Relaxed structures: Pnna GeAsSe(001) on I-43d Bi4Ge3O12(100)

2 cells of GeAsSe(001) on 1 of Bi4Ge3O12(100), with [100] along [001]; the film is strained by +2.8% and +2.7% in the plane and −2.9% along its normal. The learned potential PET-MAD placed the film on the substrate, for up to three pairs of terminations. DFT then relaxed up to 6 Å on each side of the interface, with the rest of the substrate held and the rest of the film rigid, and the same atoms of each slab alone.

The interface (32 As, 28 Bi, 53 Ge, 84 O and 32 Se atoms), relaxed in r2SCAN+rVV10:
229
Lattice="10.468 0 0 0 10.468 0 0 0 56" pbc="T T F"
O 9.669 2.538 6.872
Ge 9.348 2.388 8.462
O 3.256 8.94 9.018
O 8.295 1.269 9.258
Bi 6.042 0.765 9.513
O 1.528 1.192 9.458
Bi 9.123 9.409 9.498
O 5.936 2.961 9.84
O 10.043 3.359 9.764
O 7.115 9.294 9.932
Ge 2.521 10.261 9.893
O 9.264 7.376 10.149
O 4.109 5.184 10.227
Bi 1.587 3.169 10.435
O 1.283 5.752 10.491
Bi 3.125 7.117 10.504
O 3.936 0.549 10.711
O 1.407 9.272 10.857
Ge 5.176 4.006 10.973
Ge 10.341 6.527 11.195
O 9.271 10.016 11.54
O 6.51 0.928 11.628
O 6.502 4.785 11.895
Bi 8.541 3.481 11.995
O 9.123 5.561 12.035
Bi 7.015 6.954 12.005
O 4.261 3.139 12.255
O 0.398 3.256 12.347
O 4.772 7.237 12.348
Ge 7.817 0.037 12.407
O 0.577 7.413 12.564
Bi 4.319 0.967 12.799
O 2.165 1.359 12.874
Bi 0.817 9.573 12.886
O 2.978 9.214 13.129
O 7.204 9.113 13.285
O 8.497 1.341 13.376
Ge 1.306 2.617 13.735
Ge 3.906 7.881 13.746
O 8.594 3.926 14.134
O 7.108 6.542 14.134
O 2.214 3.925 14.474
O 3.02 6.543 14.474
Bi 4.357 4.357 14.608
Bi 0.877 6.111 14.608
O 0.403 1.874 15.039
O 4.491 2.214 15.04
Ge 7.851 5.234 15.04
O 0.743 8.254 15.04
O 4.831 8.594 15.039
Bi 8.728 1.74 15.471
Bi 6.974 8.728 15.471
O 6.542 0.403 15.605
O 9.16 10.065 15.605
O 6.543 4.491 15.945
O 9.159 5.976 15.945
Ge 5.234 1.308 16.348
Ge 0 9.159 16.348
O 3.925 4.491 16.751
O 1.309 5.976 16.751
O 3.926 0.403 17.091
O 1.308 10.065 17.091
Bi 1.74 1.74 17.225
Bi 3.494 8.728 17.225
O 10.065 1.874 17.657
O 5.976 2.214 17.656
Ge 2.617 5.234 17.657
O 9.725 8.254 17.656
O 5.637 8.594 17.657
Bi 6.111 4.357 18.088
Bi 9.591 6.111 18.088
O 8.254 3.925 18.222
O 7.448 6.543 18.222
O 1.874 3.926 18.562
O 3.36 6.542 18.562
Ge 9.159 2.617 18.965
Ge 6.543 7.851 18.965
O 1.874 1.308 19.368
O 3.36 9.16 19.368
O 8.254 1.309 19.708
O 7.448 9.159 19.708
Bi 6.111 0.877 19.842
Bi 9.591 9.591 19.842
Ge 2.617 0 20.273
O 5.976 3.02 20.274
O 10.065 3.36 20.273
O 5.637 7.108 20.273
O 9.725 7.448 20.274
Bi 1.74 3.494 20.705
Bi 3.494 6.974 20.705
O 3.926 4.831 20.84
O 1.308 5.637 20.84
O 3.905 0.74 21.207
O 1.307 9.716 21.164
Ge 5.218 3.89 21.571
Ge 10.453 6.529 21.59
O 9.231 9.965 21.913
O 6.502 0.636 22.024
O 9.133 5.644 22.325
Bi 8.829 3.458 22.435
O 6.471 4.767 22.4
Bi 6.981 6.931 22.35
O 4.768 7.091 22.804
O 4.469 3.001 22.896
Ge 7.87 0.086 23.031
O 0.525 3.622 23.001
O 0.583 7.403 23.027
Bi 0.77 9.755 23.248
Bi 4.304 0.79 23.312
O 2.964 9.18 23.299
O 2.091 1.315 23.479
O 7.699 8.815 23.549
O 9.042 1.394 23.562
Ge 3.911 7.942 24.113
Ge 1.393 2.736 24.299
O 8.422 3.881 24.524
O 6.824 6.549 24.494
Bi 4.497 4.777 24.603
O 6.975 0.442 24.708
O 3.125 6.585 24.907
O 2.617 3.786 25.003
Bi 0.569 6.177 24.987
O 4.958 8.937 25.075
Ge 7.669 5.254 25.376
Bi 7.023 8.881 25.535
O 0.351 2.286 25.601
Bi 8.723 1.8 25.669
O 9.482 10.127 25.675
O 0.878 8.053 25.851
O 9.067 6.135 25.999
O 6.268 4.512 26.134
Ge 0.06 9.289 26.77
Se 1.757 0.231 27.619
O 9.233 8.647 27.832
Se 4.433 3.426 28.304
As 3.638 7.622 28.43
Se 6.372 0.164 28.481
As 1.793 5.969 28.517
Se 9.632 3.405 28.56
As 7.062 6.157 28.689
As 8.743 7.848 29.308
Ge 2.623 9.547 29.573
Ge 10.342 1.392 29.818
Ge 5.304 1.837 29.82
Ge 2.862 4.21 29.932
Ge 8.173 4.404 30.102
Ge 5.222 6.904 30.192
Ge 0.318 6.838 30.306
Ge 7.517 9.772 30.423
As 3.523 0.776 31.182
As 1.739 2.481 31.286
Se 1.119 8.805 31.315
As 6.849 2.824 31.51
Se 4.224 5.286 31.602
As 8.569 1.112 31.734
Se 5.958 8.571 31.747
Se 9.627 5.417 31.788
Se 1.68 5.349 34.208
Se 6.914 5.349 34.208
Se 3.543 8.56 34.208
Se 8.777 8.56 34.208
As 4.359 2.602 34.448
As 9.592 2.602 34.448
As 0.854 0.834 34.457
As 6.088 0.834 34.457
Ge 2.607 6.958 35.689
Ge 7.841 6.958 35.689
Ge 0.252 4.339 35.837
Ge 5.486 4.339 35.837
Ge 4.964 9.566 35.846
Ge 10.198 9.566 35.846
Ge 2.609 1.722 35.997
Ge 7.843 1.722 35.997
As 4.375 6.073 37.239
As 9.608 6.073 37.239
As 0.86 7.852 37.249
As 6.094 7.852 37.249
Se 3.507 0.092 37.471
Se 8.741 0.092 37.471
Se 1.712 3.356 37.468
Se 6.946 3.356 37.468
Se 0.909 0.1 39.971
Se 6.143 0.1 39.971
Se 4.337 3.369 39.969
Se 9.571 3.369 39.969
As 1.761 6.072 40.181
As 6.995 6.072 40.181
As 3.485 7.85 40.187
As 8.719 7.85 40.187
Ge 0 1.732 41.438
Ge 5.234 1.732 41.438
Ge 2.873 4.355 41.597
Ge 8.107 4.355 41.597
Ge 2.368 9.569 41.592
Ge 7.601 9.569 41.592
Ge 0.006 6.959 41.74
Ge 5.24 6.959 41.74
As 3.485 0.842 42.982
As 8.719 0.842 42.982
As 1.758 2.611 42.982
As 6.992 2.611 42.982
Se 4.302 5.359 43.227
Se 9.536 5.359 43.227
Se 0.943 8.558 43.223
Se 6.177 8.558 43.223
Se 1.732 5.304 45.731
Se 6.966 5.304 45.731
Se 3.521 8.614 45.735
Se 8.755 8.614 45.735
As 0.878 0.833 46.022
As 6.112 0.833 46.022
As 4.381 2.603 46.015
As 9.615 2.603 46.015
Ge 2.626 6.957 47.175
Ge 7.86 6.957 47.175
Ge 0.286 4.342 47.38
Ge 5.52 4.342 47.38
Ge 4.965 9.571 47.389
Ge 10.199 9.571 47.389
Ge 2.629 1.726 47.576
Ge 7.863 1.726 47.576
As 4.374 6.083 48.742
As 9.608 6.083 48.742
As 0.872 7.825 48.744
As 6.106 7.825 48.744
Se 3.551 0.109 49.041
Se 8.785 0.109 49.041
Se 1.697 3.344 49.036
Se 6.931 3.344 49.036

The strained slab of Pnna GeAsSe(001) alone (32 As, 32 Ge and 32 Se atoms), relaxed in r2SCAN+rVV10:
96
Lattice="10.468 0 0 0 10.468 0 0 0 34.56" pbc="T T F"
Se 4.424 3.231 6.961
Se 9.658 3.232 6.962
Se 1.032 10.428 6.963
Se 6.266 10.428 6.962
As 1.862 5.957 7.249
As 7.095 5.958 7.249
As 3.598 7.702 7.251
As 8.832 7.703 7.25
Ge 0.113 1.597 8.416
Ge 5.346 1.597 8.415
Ge 2.997 4.215 8.612
Ge 8.231 4.215 8.612
Ge 2.461 9.444 8.612
Ge 7.694 9.445 8.611
Ge 0.113 6.829 8.82
Ge 5.347 6.829 8.821
As 3.596 0.716 9.983
As 8.831 0.716 9.983
As 1.863 2.476 9.984
As 7.097 2.475 9.984
Se 4.441 5.175 10.261
Se 9.676 5.175 10.261
Se 1.017 8.483 10.261
Se 6.252 8.483 10.261
Se 1.805 5.213 12.772
Se 7.039 5.213 12.772
Se 3.668 8.424 12.771
Se 8.902 8.424 12.771
As 0.979 0.698 13.021
As 6.213 0.698 13.021
As 4.483 2.466 13.012
As 9.717 2.466 13.012
Ge 2.732 6.821 14.252
Ge 7.966 6.821 14.252
Ge 0.377 4.202 14.4
Ge 5.611 4.202 14.4
Ge 5.089 9.429 14.409
Ge 10.323 9.429 14.409
Ge 2.734 1.585 14.56
Ge 7.968 1.585 14.56
As 4.499 5.936 15.803
As 9.733 5.936 15.803
As 0.985 7.715 15.812
As 6.219 7.715 15.812
Se 1.837 3.219 16.032
Se 7.071 3.219 16.032
Se 3.632 10.423 16.034
Se 8.866 10.423 16.034
Se 4.462 3.232 18.533
Se 9.695 3.232 18.533
Se 1.034 10.432 18.534
Se 6.268 10.432 18.534
As 1.886 5.936 18.745
As 7.12 5.936 18.745
As 3.609 7.713 18.75
As 8.843 7.713 18.75
Ge 0.125 1.596 20.001
Ge 5.359 1.596 20.001
Ge 2.998 4.219 20.16
Ge 8.232 4.219 20.16
Ge 2.492 9.433 20.156
Ge 7.726 9.433 20.156
Ge 0.131 6.822 20.304
Ge 5.365 6.822 20.304
As 3.61 0.705 21.545
As 8.844 0.705 21.545
As 1.883 2.474 21.546
As 7.117 2.474 21.546
Se 4.427 5.222 21.79
Se 9.661 5.222 21.79
Se 1.068 8.422 21.787
Se 6.302 8.422 21.787
Se 1.857 5.167 24.295
Se 7.091 5.167 24.295
Se 3.646 8.477 24.299
Se 8.88 8.477 24.299
As 1.003 0.697 24.586
As 6.237 0.697 24.586
As 4.505 2.467 24.579
As 9.739 2.467 24.579
Ge 2.751 6.821 25.738
Ge 7.985 6.821 25.738
Ge 0.411 4.205 25.943
Ge 5.645 4.205 25.943
Ge 5.09 9.434 25.953
Ge 10.324 9.434 25.953
Ge 2.753 1.59 26.14
Ge 7.988 1.59 26.14
As 4.499 5.947 27.306
As 9.733 5.947 27.306
As 0.997 7.688 27.308
As 6.231 7.688 27.308
Se 1.822 3.207 27.599
Se 7.056 3.207 27.599
Se 3.676 10.44 27.605
Se 8.91 10.44 27.605
